Relaxed surfaces of RbSrNb2O6 (P4/mmm)

Miller indices refer to the conventional cell with roughly a = 4.0 Å, c = 8.1 Å. A slab's termination, or an adsorbate's site, needn't be the most stable one. Unless it was free, the lattice is the bulk crystal's, which may come from another functional.

A (001) slab (4 Nb, 12 O, 2 Rb and 2 Sr atoms), relaxed in r2SCAN with the first 10 atoms held:
20
Lattice="4.0405 0 0 0 4.0405 0 0 0 29.9803" pbc="T T F"
Sr 0 0 11.972
O 2.02 2.02 11.972
O 2.02 0 13.872
O 0 2.02 13.872
Nb 2.02 2.02 13.986
Rb 0 0 15.995
O 2.02 2.02 15.995
Nb 2.02 2.02 18.003
O 2.02 0 18.117
O 0 2.02 18.117
Rb 0 0 7.698
O 2.02 2.02 8.021
Nb 2.02 2.02 9.851
O 2.02 0 10.07
O 0 2.02 10.07
Sr 0 0 20.024
O 2.02 2.02 20.04
Nb 2.02 2.02 21.935
O 2.02 0 21.987
O 0 2.02 21.987

A (100) slab (6 Nb, 18 O, 3 Rb and 3 Sr atoms), relaxed in r2SCAN with the first 10 atoms held:
30
Lattice="4.0405 0 0 0 8.0445 0 0 0 26.0011" pbc="T T F"
O 2.02 0 11.99
Nb 2.02 2.009 11.99
O 0 2.122 11.99
O 2.02 4.022 11.99
O 0 5.922 11.99
Nb 2.02 6.036 11.99
Rb 0 0 14.011
O 2.02 2.122 14.011
Sr 0 4.022 14.011
O 2.02 5.922 14.011
O 2.02 0 7.874
O 0 2.074 7.928
O 0 5.97 7.928
Nb 2.02 2.003 8.033
O 2.02 4.022 7.957
Nb 2.02 6.041 8.033
O 2.02 2.094 9.935
Sr 0 4.022 9.884
O 2.02 5.95 9.935
Rb 0 0 9.954
O 2.02 4.022 15.897
O 0 2.092 16.034
O 0 5.952 16.034
O 2.02 0 16.135
Nb 2.02 2 16.074
Nb 2.02 6.045 16.074
Sr 0 4.022 17.774
O 2.02 2.302 17.963
O 2.02 5.742 17.963
Rb 0 0 18.263

A (001) slab (16 Nb, 48 O, 8 Rb and 8 Sr atoms), relaxed in r2SCAN:
80
Lattice="5.7141 0 0 0 11.4281 0 0 0 31.9891" pbc="T T F"
Rb 2.857 2.885 7.665
Rb 0 11.4 7.665
O 2.857 0.107 7.971
O 0 2.75 7.971
Nb 0 2.879 9.777
Nb 2.857 11.406 9.777
O 1.466 4.316 9.958
O 4.248 4.316 9.958
O 1.429 7.143 9.991
O 4.286 7.143 9.991
O 1.391 9.969 9.958
O 4.323 9.969 9.958
O 1.429 1.429 10.075
O 4.286 1.429 10.075
Nb 2.857 5.743 10.118
Nb 0 8.542 10.118
Sr 0 0.101 11.891
Sr 2.857 2.756 11.891
O 0 2.953 11.931
O 2.857 11.333 11.931
Sr 0 5.623 12.006
O 2.857 5.756 11.97
O 0 8.529 11.97
Sr 2.857 8.662 12.006
O 1.429 1.429 13.802
O 4.286 1.429 13.802
Nb 0 2.87 13.928
O 1.429 4.3 13.879
O 4.285 4.3 13.879
O 1.429 7.143 13.899
O 4.286 7.143 13.899
O 1.428 9.985 13.879
O 4.286 9.985 13.879
Nb 2.857 11.415 13.928
Nb 2.857 5.723 14.06
Nb 0 8.562 14.06
Rb 0 0.001 15.956
O 2.857 0.013 15.961
O 0 2.844 15.961
Rb 2.857 2.856 15.956
Rb 0 5.715 16.033
O 2.857 5.728 16.028
O 0 8.558 16.028
Rb 2.857 8.57 16.033
Nb 2.857 0.009 17.93
Nb 0 2.848 17.93
O 1.429 1.429 18.09
O 4.286 1.429 18.09
O 1.428 4.271 18.11
O 4.286 4.271 18.11
Nb 2.857 5.701 18.061
Nb 0 8.584 18.061
O 1.429 10.015 18.11
O 4.285 10.015 18.11
O 1.429 7.143 18.187
O 4.286 7.143 18.187
O 2.857 0.042 20.019
O 0 2.815 20.019
Sr 2.857 2.948 19.983
Sr 0 11.337 19.983
O 2.857 5.619 20.058
Sr 0 5.815 20.098
Sr 2.857 8.47 20.098
O 0 8.667 20.058
Nb 2.857 0.029 21.871
Nb 0 2.828 21.871
O 1.429 7.143 21.914
O 4.286 7.143 21.914
O 1.429 1.429 21.998
O 4.286 1.429 21.998
O 1.391 4.255 22.031
O 4.323 4.255 22.031
O 1.466 10.03 22.031
O 4.248 10.03 22.031
Nb 2.857 5.692 22.212
Nb 0 8.593 22.212
O 2.857 5.821 24.018
O 0 8.464 24.018
Rb 0 5.686 24.324
Rb 2.857 8.599 24.324
